Relaxed structures from a DFT study of Mn on Fe's site at the 1/2⟨111⟩ edge dislocation in Fe (Im-3m)

They can include metastable forms and reference structures, such as a clean host or a free molecule. Learned potentials proposed many of the starting structures, and made any amorphous part.

The defect in the dipole's cell (Fe413Mn, net moment 945.4 μB), relaxed in RPBE with the first 238 atoms held:
414
Lattice="28.8571 0 0 0.4601 24.302 -2.3368 0 0 7.0104" pbc="T T T"
Fe 0.606 15.337 -1.153
Fe 3.03 15.437 -1.166
Fe 10.342 15.411 -1.198
Fe 5.468 15.49 -1.177
Fe 7.91 15.481 -1.188
Fe 2.925 19.487 -1.174
Fe 5.448 19.534 -1.18
Fe 7.968 19.529 -1.183
Fe 2.821 23.474 -1.182
Fe 5.424 23.541 -1.181
Fe 8.023 23.536 -1.177
Fe 10.628 23.46 -1.176
Fe 2.915 5.142 -0.064
Fe 28.783 9.1 -0.054
Fe 2.311 9.251 -0.061
Fe 0.549 1.071 -0.01
Fe 11.109 1.099 -0.01
Fe 3.186 1.189 -0.013
Fe 5.828 1.248 -0.012
Fe 8.47 1.211 -0.008
Fe 16.495 4.833 -0.001
Fe 19.018 4.776 -0.006
Fe 21.538 4.771 -0.01
Fe 24.061 4.819 -0.016
Fe 13.961 4.927 0.011
Fe 26.592 4.905 -0.027
Fe 0.289 5.014 -0.045
Fe 11.392 5.044 0.03
Fe 5.758 5.228 -0.026
Fe 8.711 5.183 0.043
Fe 19.075 8.824 -0.002
Fe 21.517 8.815 -0.012
Fe 16.642 8.893 0.009
Fe 23.954 8.869 -0.023
Fe 14.227 9.005 0.023
Fe 26.378 8.969 -0.037
Fe 11.831 9.144 0.037
Fe 9.452 9.302 0.034
Fe 4.689 9.391 -0.038
Fe 7.072 9.419 0.002
Fe 28.705 13.234 0.001
Fe 11.911 13.28 -0.021
Fe 2.25 13.361 -0.005
Fe 4.665 13.447 -0.009
Fe 9.506 13.398 -0.017
Fe 7.088 13.461 -0.014
Fe 2.163 17.444 0.007
Fe 4.634 17.507 -0.006
Fe 7.11 17.518 -0.016
Fe 9.582 17.476 -0.026
Fe 2.012 21.458 -0.012
Fe 4.582 21.529 -0.014
Fe 7.143 21.545 -0.011
Fe 9.708 21.5 -0.01
Fe 3.989 7.301 1.024
Fe 23.175 6.814 1.149
Fe 25.643 6.891 1.134
Fe 28.095 6.998 1.107
Fe 1.65 7.131 1.064
Fe 27.935 11.119 1.145
Fe 1.472 11.263 1.141
Fe 3.871 11.389 1.146
Fe 8.722 15.464 1.146
Fe 25.834 2.881 1.157
Fe 12.964 2.98 1.162
Fe 28.434 2.996 1.153
Fe 2.218 3.128 1.152
Fe 10.323 3.118 1.163
Fe 4.911 3.227 1.159
Fe 7.631 3.224 1.157
Fe 18.226 6.809 1.169
Fe 20.7 6.785 1.16
Fe 15.76 6.883 1.184
Fe 13.311 6.99 1.209
Fe 6.277 7.383 1.156
Fe 13.477 11.117 1.171
Fe 11.085 11.263 1.173
Fe 6.279 11.443 1.156
Fe 8.687 11.389 1.167
Fe 1.412 15.374 1.179
Fe 3.842 15.461 1.167
Fe 6.282 15.494 1.156
Fe 3.766 19.508 1.161
Fe 6.288 19.538 1.156
Fe 8.808 19.515 1.152
Fe 1.079 23.402 1.155
Fe 3.69 23.502 1.155
Fe 6.29 23.548 1.157
Fe 8.89 23.518 1.16
Fe 10.902 7.126 1.251
Fe 8.564 7.299 1.29
Fe 27.654 0.986 2.328
Fe 1.427 1.114 2.326
Fe 11.988 1.054 2.325
Fe 4.066 1.218 2.324
Fe 6.708 1.246 2.328
Fe 9.35 1.18 2.329
Fe 17.337 4.809 2.334
Fe 19.858 4.768 2.329
Fe 22.378 4.782 2.325
Fe 24.903 4.844 2.318
Fe 14.808 4.893 2.343
Fe 27.439 4.939 2.305
Fe 1.152 5.053 2.284
Fe 3.833 5.187 2.271
Fe 6.786 5.226 2.34
Fe 19.888 8.814 2.332
Fe 22.33 8.826 2.321
Fe 17.452 8.864 2.342
Fe 24.764 8.898 2.31
Fe 27.182 9.01 2.294
Fe 0.723 9.148 2.278
Fe 3.103 9.303 2.28
Fe 5.483 9.419 2.311
Fe 0.647 13.279 2.336
Fe 3.054 13.396 2.331
Fe 7.895 13.448 2.322
Fe 10.309 13.363 2.319
Fe 5.472 13.461 2.327
Fe 2.986 17.47 2.34
Fe 5.46 17.516 2.328
Fe 7.935 17.51 2.319
Fe 10.404 17.451 2.306
Fe 2.87 21.486 2.324
Fe 5.436 21.541 2.324
Fe 7.997 21.536 2.327
Fe 10.565 21.472 2.327
Fe 12.255 5.003 2.36
Fe 9.629 5.136 2.378
Fe 15.03 8.964 2.354
Fe 12.627 9.095 2.37
Fe 10.243 9.249 2.376
Fe 7.866 9.39 2.351
Fe 28.905 7.039 3.431
Fe 2.44 7.182 3.382
Fe 4.756 7.35 3.377
Fe 13.833 2.939 3.498
Fe 26.697 2.917 3.492
Fe 0.451 3.039 3.488
Fe 11.209 3.071 3.5
Fe 3.111 3.171 3.49
Fe 5.817 3.244 3.495
Fe 8.532 3.199 3.496
Fe 19.05 6.795 3.502
Fe 21.525 6.789 3.493
Fe 23.999 6.835 3.481
Fe 16.581 6.854 3.515
Fe 26.463 6.924 3.462
Fe 14.125 6.951 3.536
Fe 26.337 11.027 3.485
Fe 14.275 11.069 3.506
Fe 11.882 11.214 3.51
Fe 28.733 11.167 3.479
Fe 2.27 11.309 3.478
Fe 4.673 11.418 3.485
Fe 7.082 11.437 3.497
Fe 9.487 11.352 3.507
Fe 2.22 15.408 3.512
Fe 9.533 15.44 3.479
Fe 4.654 15.479 3.5
Fe 7.096 15.491 3.49
Fe 2.083 19.462 3.503
Fe 4.607 19.524 3.496
Fe 7.127 19.537 3.492
Fe 9.649 19.496 3.487
Fe 1.951 23.44 3.492
Fe 4.557 23.525 3.493
Fe 7.157 23.547 3.496
Fe 9.758 23.492 3.498
Fe 11.698 7.077 3.571
Fe 9.333 7.237 3.621
Fe 7.034 7.377 3.561
Fe 28.29 4.976 4.635
Fe 2.024 5.096 4.615
Fe 4.773 5.219 4.62
Fe 25.572 8.932 4.641
Fe 27.984 9.053 4.625
Fe 1.518 9.198 4.612
Fe 3.895 9.351 4.624
Fe 28.53 1.028 4.664
Fe 10.23 1.141 4.664
Fe 2.307 1.154 4.661
Fe 4.947 1.239 4.66
Fe 7.589 1.234 4.666
Fe 18.177 4.79 4.668
Fe 20.698 4.767 4.664
Fe 23.219 4.798 4.66
Fe 15.652 4.861 4.676
Fe 25.747 4.873 4.651
Fe 13.11 4.964 4.69
Fe 10.52 5.088 4.71
Fe 7.771 5.216 4.704
Fe 18.263 8.841 4.675
Fe 20.703 8.811 4.664
Fe 23.143 8.844 4.654
Fe 15.835 8.926 4.686
Fe 13.426 9.048 4.701
Fe 11.036 9.196 4.713
Fe 6.278 9.429 4.661
Fe 8.66 9.35 4.698
Fe 1.448 13.322 4.671
Fe 11.11 13.323 4.654
Fe 3.859 13.425 4.666
Fe 8.701 13.426 4.658
Fe 6.28 13.466 4.662
Fe 1.342 17.415 4.688
Fe 3.81 17.491 4.672
Fe 6.285 17.52 4.662
Fe 8.759 17.496 4.652
Fe 1.152 21.425 4.664
Fe 3.726 21.51 4.661
Fe 6.29 21.546 4.662
Fe 8.852 21.521 4.665
Fe 3.219 7.24 5.703
Fe 12.089 3.024 5.836
Fe 27.563 2.955 5.827
Fe 1.332 3.083 5.825
Fe 4.009 3.205 5.829
Fe 6.725 3.243 5.831
Fe 9.43 3.163 5.835
Fe 17.403 6.829 5.847
Fe 19.875 6.787 5.836
Fe 22.351 6.799 5.826
Fe 24.822 6.861 5.813
Fe 27.28 6.96 5.791
Fe 0.853 7.084 5.754
Fe 5.519 7.377 5.761
Fe 27.137 11.072 5.82
Fe 0.674 11.216 5.814
Fe 12.679 11.165 5.846
Fe 10.287 11.309 5.845
Fe 3.07 11.352 5.816
Fe 5.476 11.437 5.826
Fe 7.885 11.418 5.837
Fe 14.941 6.915 5.864
Fe 12.502 7.032 5.894
Fe 10.112 7.178 5.942
Fe 7.797 7.349 5.946
Fe 19.91 14.878 -1.188
Fe 17.529 14.997 -1.222
Fe 15.152 15.158 -1.227
Fe 12.757 15.299 -1.212
Fe 18.286 19.121 -1.239
Fe 15.595 19.259 -1.221
Fe 0.396 19.4 -1.162
Fe 13.025 19.377 -1.201
Fe 10.491 19.472 -1.189
Fe 18.518 23.09 -1.183
Fe 21.165 23.056 -1.176
Fe 23.805 23.119 -1.177
Fe 15.879 23.203 -1.179
Fe 26.44 23.237 -1.18
Fe 13.247 23.339 -1.177
Fe 29.065 23.363 -1.181
Fe 22.294 14.918 -1.148
Fe 24.67 15.061 -1.126
Fe 27.057 15.208 -1.135
Fe 21.295 19.056 -1.125
Fe 24.094 19.17 -1.122
Fe 26.703 19.293 -1.143
Fe 19.178 16.942 -0.126
Fe 16.868 17.123 -0.123
Fe 14.481 17.271 -0.075
Fe 16.36 0.842 -0.015
Fe 18.965 0.767 -0.013
Fe 21.564 0.765 -0.009
Fe 24.167 0.833 -0.008
Fe 26.781 0.945 -0.008
Fe 13.741 0.963 -0.013
Fe 19.099 12.883 -0.015
Fe 21.509 12.868 -0.003
Fe 16.697 12.992 -0.024
Fe 23.914 12.957 0.006
Fe 14.305 13.138 -0.025
Fe 26.31 13.093 0.007
Fe 28.561 17.346 0.03
Fe 12.043 17.389 -0.044
Fe 17.561 21.137 -0.012
Fe 20.274 21.054 -0.011
Fe 22.993 21.103 -0.01
Fe 25.665 21.226 -0.003
Fe 14.899 21.278 -0.015
Fe 12.288 21.405 -0.013
Fe 28.284 21.351 -0.006
Fe 21.452 16.919 0.082
Fe 23.754 17.076 0.115
Fe 26.128 17.224 0.065
Fe 18.32 14.948 1.125
Fe 15.946 15.106 1.108
Fe 13.557 15.255 1.119
Fe 11.149 15.378 1.135
Fe 19.218 19.069 1.097
Fe 16.467 19.213 1.109
Fe 13.876 19.34 1.129
Fe 11.334 19.444 1.145
Fe 18.134 2.783 1.156
Fe 20.696 2.758 1.159
Fe 23.26 2.796 1.16
Fe 15.562 2.863 1.158
Fe 20.705 10.838 1.16
Fe 18.283 10.876 1.164
Fe 23.126 10.882 1.156
Fe 15.874 10.98 1.167
Fe 25.536 10.985 1.151
Fe 20.704 14.871 1.164
Fe 23.086 14.96 1.2
Fe 25.463 15.112 1.21
Fe 27.856 15.253 1.196
Fe 22.246 19.093 1.217
Fe 24.974 19.213 1.208
Fe 27.557 19.33 1.187
Fe 1.24 19.432 1.17
Fe 19.401 23.067 1.152
Fe 22.047 23.068 1.16
Fe 16.76 23.159 1.155
Fe 24.686 23.155 1.159
Fe 14.124 23.294 1.159
Fe 27.316 23.279 1.157
Fe 11.5 23.423 1.161
Fe 17.644 17.063 2.199
Fe 15.283 17.225 2.248
Fe 17.229 0.812 2.323
Fe 19.831 0.756 2.325
Fe 22.432 0.782 2.327
Fe 14.615 0.921 2.323
Fe 25.037 0.868 2.329
Fe 17.496 12.949 2.315
Fe 19.901 12.865 2.326
Fe 22.311 12.889 2.337
Fe 24.713 12.999 2.344
Fe 15.102 13.088 2.311
Fe 27.107 13.14 2.342
Fe 12.709 13.234 2.314
Fe 19.932 16.912 2.268
Fe 12.859 17.353 2.284
Fe 18.474 21.096 2.328
Fe 21.2 21.09 2.311
Fe 23.89 21.141 2.332
Fe 15.783 21.23 2.321
Fe 26.542 21.27 2.334
Fe 13.154 21.365 2.323
Fe 29.148 21.389 2.329
Fe 24.537 17.128 2.436
Fe 26.933 17.267 2.388
Fe 0.522 17.381 2.358
Fe 22.212 16.961 2.451
Fe 16.738 15.051 3.446
Fe 17.362 19.164 3.442
Fe 16.421 2.832 3.494
Fe 18.989 2.768 3.494
Fe 21.55 2.764 3.497
Fe 24.116 2.82 3.497
Fe 21.513 10.844 3.495
Fe 16.676 10.94 3.503
Fe 19.09 10.855 3.5
Fe 23.931 10.911 3.492
Fe 19.114 14.905 3.473
Fe 21.499 14.885 3.514
Fe 23.878 15.008 3.545
Fe 14.356 15.208 3.451
Fe 26.259 15.161 3.543
Fe 11.954 15.34 3.467
Fe 28.658 15.296 3.527
Mn 20.254 19.072 3.49
Fe 14.731 19.3 3.46
Fe 25.843 19.254 3.538
Fe 12.178 19.412 3.478
Fe 28.406 19.366 3.517
Fe 17.638 23.122 3.489
Fe 20.283 23.057 3.493
Fe 22.927 23.09 3.499
Fe 15 23.248 3.495
Fe 25.564 23.195 3.495
Fe 28.192 23.321 3.493
Fe 12.372 23.383 3.498
Fe 23.185 19.124 3.554
Fe 18.417 16.997 4.532
Fe 15.899 13.039 4.648
Fe 13.507 13.186 4.65
Fe 16.08 17.175 4.568
Fe 13.673 17.314 4.611
Fe 11.224 17.422 4.637
Fe 18.098 0.785 4.659
Fe 20.697 0.756 4.663
Fe 23.298 0.804 4.665
Fe 15.489 0.879 4.659
Fe 25.908 0.905 4.666
Fe 12.865 1.008 4.661
Fe 18.297 12.911 4.655
Fe 20.706 12.86 4.666
Fe 23.114 12.919 4.677
Fe 25.512 13.045 4.682
Fe 27.906 13.188 4.677
Fe 20.701 16.907 4.685
Fe 27.746 17.308 4.713
Fe 19.35 21.102 4.677
Fe 22.079 21.073 4.661
Fe 16.666 21.184 4.658
Fe 24.777 21.182 4.67
Fe 14.024 21.323 4.659
Fe 27.415 21.311 4.67
Fe 11.426 21.441 4.662
Fe 22.983 17.016 4.798
Fe 25.33 17.178 4.754
Fe 17.279 2.804 5.83
Fe 19.843 2.76 5.832
Fe 22.404 2.777 5.834
Fe 24.975 2.849 5.832
Fe 14.699 2.899 5.833
Fe 19.897 10.842 5.836
Fe 17.479 10.905 5.839
Fe 22.32 10.859 5.831
Fe 24.735 10.946 5.827
Fe 15.074 11.023 5.842

The defect in the dipole's cell (Fe413Mn, net moment 941.3 μB), relaxed in RPBE with the first 233 atoms held:
414
Lattice="28.8571 0 0 0.4601 24.302 -2.3368 0 0 7.0104" pbc="T T T"
Fe 10.342 15.411 -1.198
Fe 5.468 15.49 -1.177
Fe 7.91 15.481 -1.188
Fe 5.448 19.534 -1.18
Fe 7.968 19.529 -1.183
Fe 10.491 19.472 -1.189
Fe 13.246 23.34 -1.177
Fe 2.821 23.474 -1.182
Fe 5.424 23.541 -1.181
Fe 8.023 23.536 -1.177
Fe 10.628 23.46 -1.176
Fe 2.915 5.142 -0.064
Fe 28.783 9.1 -0.054
Fe 2.311 9.251 -0.061
Fe 13.74 0.964 -0.013
Fe 0.549 1.071 -0.01
Fe 11.109 1.099 -0.01
Fe 3.186 1.189 -0.013
Fe 5.828 1.248 -0.012
Fe 8.47 1.211 -0.008
Fe 16.495 4.833 -0.001
Fe 19.018 4.776 -0.006
Fe 21.538 4.771 -0.01
Fe 24.061 4.819 -0.016
Fe 13.961 4.927 0.011
Fe 26.592 4.905 -0.027
Fe 0.289 5.014 -0.045
Fe 11.392 5.044 0.03
Fe 5.758 5.228 -0.026
Fe 8.711 5.183 0.043
Fe 14.227 9.005 0.023
Fe 11.831 9.144 0.037
Fe 9.452 9.302 0.034
Fe 4.689 9.391 -0.038
Fe 7.072 9.419 0.002
Fe 11.911 13.28 -0.021
Fe 4.665 13.447 -0.009
Fe 9.506 13.398 -0.017
Fe 7.088 13.461 -0.014
Fe 12.044 17.389 -0.044
Fe 4.634 17.507 -0.006
Fe 7.11 17.518 -0.016
Fe 9.582 17.476 -0.026
Fe 12.287 21.405 -0.013
Fe 4.582 21.529 -0.014
Fe 7.143 21.545 -0.011
Fe 9.708 21.5 -0.01
Fe 3.989 7.301 1.024
Fe 23.175 6.814 1.149
Fe 25.643 6.891 1.134
Fe 28.095 6.998 1.107
Fe 1.65 7.131 1.064
Fe 3.871 11.389 1.146
Fe 11.15 15.378 1.134
Fe 8.722 15.464 1.146
Fe 11.333 19.443 1.145
Fe 18.134 2.784 1.157
Fe 20.696 2.759 1.159
Fe 23.259 2.795 1.161
Fe 15.561 2.864 1.159
Fe 25.834 2.881 1.157
Fe 12.964 2.98 1.162
Fe 28.434 2.996 1.153
Fe 2.218 3.128 1.152
Fe 10.323 3.118 1.163
Fe 4.911 3.227 1.159
Fe 7.631 3.224 1.157
Fe 18.226 6.809 1.169
Fe 20.7 6.785 1.16
Fe 15.76 6.883 1.184
Fe 13.311 6.99 1.209
Fe 6.277 7.383 1.156
Fe 13.477 11.117 1.171
Fe 11.085 11.263 1.173
Fe 6.279 11.443 1.156
Fe 8.687 11.389 1.167
Fe 3.842 15.461 1.167
Fe 6.282 15.494 1.156
Fe 3.766 19.508 1.161
Fe 6.288 19.538 1.156
Fe 8.808 19.515 1.152
Fe 14.122 23.295 1.16
Fe 1.079 23.402 1.155
Fe 11.499 23.423 1.161
Fe 3.69 23.502 1.155
Fe 6.29 23.548 1.157
Fe 8.89 23.518 1.16
Fe 10.902 7.126 1.251
Fe 8.564 7.299 1.29
Fe 14.614 0.921 2.323
Fe 27.654 0.986 2.328
Fe 1.427 1.114 2.326
Fe 11.988 1.054 2.325
Fe 4.066 1.218 2.324
Fe 6.708 1.246 2.328
Fe 9.35 1.18 2.329
Fe 17.337 4.809 2.334
Fe 19.858 4.768 2.329
Fe 22.378 4.782 2.325
Fe 24.903 4.844 2.318
Fe 14.808 4.893 2.343
Fe 27.439 4.939 2.305
Fe 1.152 5.053 2.284
Fe 3.833 5.187 2.271
Fe 6.786 5.226 2.34
Fe 0.723 9.148 2.278
Fe 3.103 9.303 2.28
Fe 5.483 9.419 2.311
Fe 12.71 13.235 2.315
Fe 3.054 13.396 2.331
Fe 7.895 13.448 2.322
Fe 10.309 13.363 2.319
Fe 5.472 13.461 2.327
Fe 5.46 17.516 2.328
Fe 7.935 17.51 2.319
Fe 10.404 17.451 2.306
Fe 13.153 21.365 2.323
Fe 2.87 21.486 2.324
Fe 5.436 21.541 2.324
Fe 7.997 21.536 2.327
Fe 10.565 21.472 2.327
Fe 12.255 5.003 2.36
Fe 9.629 5.136 2.378
Fe 15.03 8.964 2.354
Fe 12.627 9.095 2.37
Fe 10.243 9.249 2.376
Fe 7.866 9.39 2.351
Fe 28.905 7.039 3.431
Fe 2.44 7.182 3.382
Fe 4.756 7.35 3.377
Fe 16.42 2.832 3.494
Fe 18.988 2.769 3.494
Fe 21.55 2.764 3.497
Fe 24.116 2.819 3.496
Fe 13.833 2.939 3.498
Fe 26.697 2.917 3.492
Fe 0.451 3.039 3.488
Fe 11.209 3.071 3.5
Fe 3.111 3.171 3.49
Fe 5.817 3.244 3.495
Fe 8.532 3.199 3.496
Fe 19.05 6.795 3.502
Fe 21.525 6.789 3.493
Fe 23.999 6.835 3.481
Fe 16.581 6.854 3.515
Fe 26.463 6.924 3.462
Fe 14.125 6.951 3.536
Fe 11.882 11.214 3.51
Fe 2.27 11.309 3.478
Fe 4.673 11.418 3.485
Fe 7.082 11.437 3.497
Fe 9.487 11.352 3.507
Fe 11.955 15.34 3.467
Fe 9.533 15.44 3.479
Fe 4.654 15.479 3.5
Fe 7.096 15.491 3.49
Fe 12.178 19.412 3.478
Fe 4.607 19.524 3.496
Fe 7.127 19.537 3.492
Fe 9.649 19.496 3.487
Fe 1.951 23.44 3.492
Fe 12.372 23.383 3.498
Fe 4.557 23.525 3.493
Fe 7.157 23.547 3.496
Fe 9.758 23.492 3.498
Fe 11.698 7.077 3.571
Fe 9.333 7.237 3.621
Fe 7.034 7.377 3.561
Fe 28.29 4.976 4.635
Fe 2.024 5.096 4.615
Fe 4.773 5.219 4.62
Fe 1.518 9.198 4.612
Fe 3.895 9.351 4.624
Fe 11.225 17.422 4.637
Fe 15.487 0.881 4.66
Fe 12.864 1.009 4.661
Fe 28.53 1.028 4.664
Fe 10.23 1.141 4.664
Fe 2.307 1.154 4.661
Fe 4.947 1.239 4.66
Fe 7.589 1.234 4.666
Fe 18.177 4.79 4.668
Fe 20.698 4.767 4.664
Fe 23.219 4.798 4.66
Fe 15.652 4.861 4.676
Fe 25.747 4.873 4.651
Fe 13.11 4.964 4.69
Fe 10.52 5.088 4.71
Fe 7.771 5.216 4.704
Fe 15.835 8.926 4.686
Fe 13.426 9.048 4.701
Fe 11.036 9.196 4.713
Fe 6.278 9.429 4.661
Fe 8.66 9.35 4.698
Fe 11.11 13.323 4.654
Fe 3.859 13.425 4.666
Fe 8.701 13.426 4.658
Fe 6.28 13.466 4.662
Fe 3.81 17.491 4.672
Fe 6.285 17.52 4.662
Fe 8.759 17.496 4.652
Fe 11.425 21.441 4.663
Fe 3.726 21.51 4.661
Fe 6.29 21.546 4.662
Fe 8.852 21.521 4.665
Fe 3.219 7.24 5.703
Fe 17.278 2.805 5.83
Fe 19.842 2.76 5.832
Fe 22.404 2.776 5.834
Fe 24.974 2.848 5.832
Fe 14.699 2.899 5.833
Fe 12.089 3.024 5.836
Fe 27.563 2.955 5.827
Fe 1.332 3.083 5.825
Fe 4.009 3.205 5.829
Fe 6.725 3.243 5.831
Fe 9.43 3.163 5.835
Fe 17.403 6.829 5.847
Fe 19.875 6.787 5.836
Fe 22.351 6.799 5.826
Fe 24.822 6.861 5.813
Fe 27.28 6.96 5.791
Fe 0.853 7.084 5.754
Fe 5.519 7.377 5.761
Fe 12.679 11.165 5.846
Fe 10.287 11.309 5.845
Fe 3.07 11.352 5.816
Fe 5.476 11.437 5.826
Fe 7.885 11.418 5.837
Fe 14.941 6.915 5.864
Fe 12.502 7.032 5.894
Fe 10.112 7.178 5.942
Fe 7.797 7.349 5.946
Fe 19.92 14.895 -1.203
Fe 22.303 14.903 -1.153
Fe 17.541 15.016 -1.232
Fe 15.159 15.166 -1.228
Fe 0.611 15.336 -1.152
Fe 12.76 15.3 -1.212
Fe 3.032 15.437 -1.166
Fe 18.235 19.133 -1.237
Fe 21.148 19.068 -1.181
Fe 15.581 19.264 -1.221
Fe 0.393 19.403 -1.163
Fe 13.022 19.377 -1.201
Fe 2.925 19.488 -1.174
Fe 18.509 23.097 -1.181
Fe 21.152 23.051 -1.181
Fe 23.791 23.111 -1.178
Fe 15.872 23.21 -1.179
Fe 26.43 23.231 -1.18
Fe 29.061 23.362 -1.182
Fe 24.677 15.053 -1.125
Fe 27.064 15.205 -1.133
Fe 24.045 19.155 -1.139
Fe 26.692 19.292 -1.144
Fe 19.207 16.969 -0.137
Fe 16.882 17.136 -0.119
Fe 14.487 17.274 -0.073
Fe 16.357 0.846 -0.013
Fe 18.962 0.768 -0.013
Fe 21.56 0.761 -0.009
Fe 24.162 0.83 -0.007
Fe 26.778 0.943 -0.008
Fe 19.074 8.823 -0.001
Fe 21.516 8.813 -0.012
Fe 16.642 8.894 0.008
Fe 23.955 8.865 -0.024
Fe 26.379 8.968 -0.038
Fe 19.101 12.892 -0.02
Fe 21.512 12.867 -0.004
Fe 23.921 12.942 -0.001
Fe 16.7 13.003 -0.029
Fe 14.307 13.142 -0.026
Fe 26.316 13.087 0.006
Fe 28.709 13.233 0.001
Fe 2.252 13.361 -0.005
Fe 21.483 16.915 0.007
Fe 28.568 17.347 0.032
Fe 2.167 17.445 0.008
Fe 20.238 21.061 -0.016
Fe 22.956 21.085 -0.013
Fe 17.538 21.15 -0.017
Fe 25.641 21.218 -0.009
Fe 14.889 21.283 -0.018
Fe 28.274 21.351 -0.008
Fe 2.011 21.459 -0.012
Fe 23.784 17.059 0.136
Fe 26.141 17.221 0.073
Fe 25.538 10.982 1.15
Fe 27.937 11.118 1.144
Fe 1.473 11.263 1.141
Fe 18.333 14.966 1.113
Fe 15.955 15.118 1.106
Fe 13.561 15.257 1.119
Fe 19.164 19.096 1.107
Fe 16.45 19.222 1.109
Fe 13.871 19.34 1.129
Fe 20.704 10.838 1.159
Fe 18.282 10.881 1.162
Fe 23.126 10.875 1.153
Fe 15.874 10.985 1.166
Fe 20.709 14.872 1.151
Fe 23.095 14.951 1.196
Fe 25.471 15.108 1.213
Fe 27.865 15.251 1.197
Fe 1.416 15.374 1.18
Fe 22.144 19.082 1.177
Fe 24.944 19.203 1.206
Fe 27.551 19.333 1.184
Fe 1.239 19.435 1.169
Fe 19.39 23.07 1.154
Fe 22.03 23.061 1.159
Fe 24.67 23.146 1.159
Fe 16.752 23.167 1.157
Fe 27.308 23.276 1.155
Fe 19.998 16.944 2.224
Fe 17.681 17.087 2.202
Fe 17.227 0.815 2.324
Fe 19.828 0.756 2.325
Fe 22.426 0.777 2.329
Fe 25.032 0.863 2.33
Fe 19.887 8.814 2.331
Fe 22.33 8.824 2.32
Fe 17.451 8.865 2.342
Fe 24.765 8.896 2.308
Fe 27.183 9.008 2.293
Fe 19.903 12.871 2.32
Fe 22.312 12.883 2.331
Fe 17.499 12.961 2.31
Fe 24.714 12.999 2.343
Fe 15.104 13.095 2.309
Fe 27.11 13.138 2.342
Fe 0.65 13.278 2.336
Fe 15.293 17.232 2.251
Fe 12.863 17.352 2.285
Fe 2.989 17.471 2.34
Fe 21.146 21.043 2.316
Fe 18.433 21.111 2.321
Fe 23.853 21.115 2.33
Fe 15.766 21.24 2.318
Fe 26.525 21.265 2.328
Fe 29.143 21.39 2.328
Mn 22.262 16.909 2.431
Fe 26.95 17.267 2.392
Fe 0.532 17.383 2.36
Fe 24.569 17.129 2.451
Fe 16.749 15.068 3.44
Fe 17.325 19.181 3.443
Fe 21.512 10.84 3.494
Fe 16.675 10.945 3.501
Fe 19.088 10.858 3.498
Fe 23.932 10.907 3.488
Fe 26.338 11.025 3.485
Fe 14.275 11.072 3.506
Fe 28.734 11.166 3.479
Fe 19.128 14.929 3.454
Fe 21.507 14.863 3.508
Fe 23.887 14.998 3.543
Fe 14.362 15.212 3.45
Fe 26.264 15.156 3.546
Fe 28.665 15.296 3.528
Fe 2.224 15.408 3.512
Fe 20.104 19.075 3.471
Fe 23.136 19.098 3.527
Fe 14.723 19.303 3.459
Fe 25.828 19.253 3.536
Fe 28.402 19.368 3.516
Fe 2.083 19.463 3.503
Fe 17.63 23.129 3.493
Fe 20.272 23.055 3.491
Fe 22.91 23.078 3.496
Fe 25.551 23.188 3.494
Fe 14.995 23.253 3.496
Fe 28.185 23.319 3.491
Fe 18.449 17.025 4.526
Fe 25.574 8.929 4.64
Fe 27.984 9.052 4.625
Fe 18.297 12.922 4.65
Fe 15.901 13.048 4.645
Fe 13.509 13.189 4.649
Fe 20.735 16.897 4.619
Fe 16.094 17.185 4.571
Fe 13.677 17.314 4.613
Fe 18.095 0.788 4.66
Fe 20.694 0.754 4.663
Fe 23.293 0.8 4.666
Fe 25.904 0.902 4.666
Fe 18.262 8.842 4.675
Fe 20.702 8.809 4.665
Fe 23.144 8.842 4.653
Fe 20.702 12.852 4.667
Fe 23.116 12.914 4.669
Fe 25.516 13.039 4.68
Fe 27.909 13.185 4.677
Fe 1.45 13.321 4.671
Fe 27.757 17.308 4.718
Fe 1.346 17.416 4.689
Fe 19.334 21.083 4.66
Fe 22.06 21.052 4.651
Fe 16.648 21.195 4.657
Fe 24.755 21.172 4.665
Fe 14.017 21.326 4.658
Fe 27.403 21.31 4.666
Fe 1.149 21.426 4.663
Fe 23.019 16.998 4.817
Fe 25.348 17.172 4.761
Fe 19.894 10.84 5.837
Fe 17.478 10.911 5.837
Fe 22.32 10.853 5.829
Fe 24.737 10.937 5.821
Fe 15.074 11.027 5.841
Fe 27.139 11.07 5.819
Fe 0.675 11.215 5.815
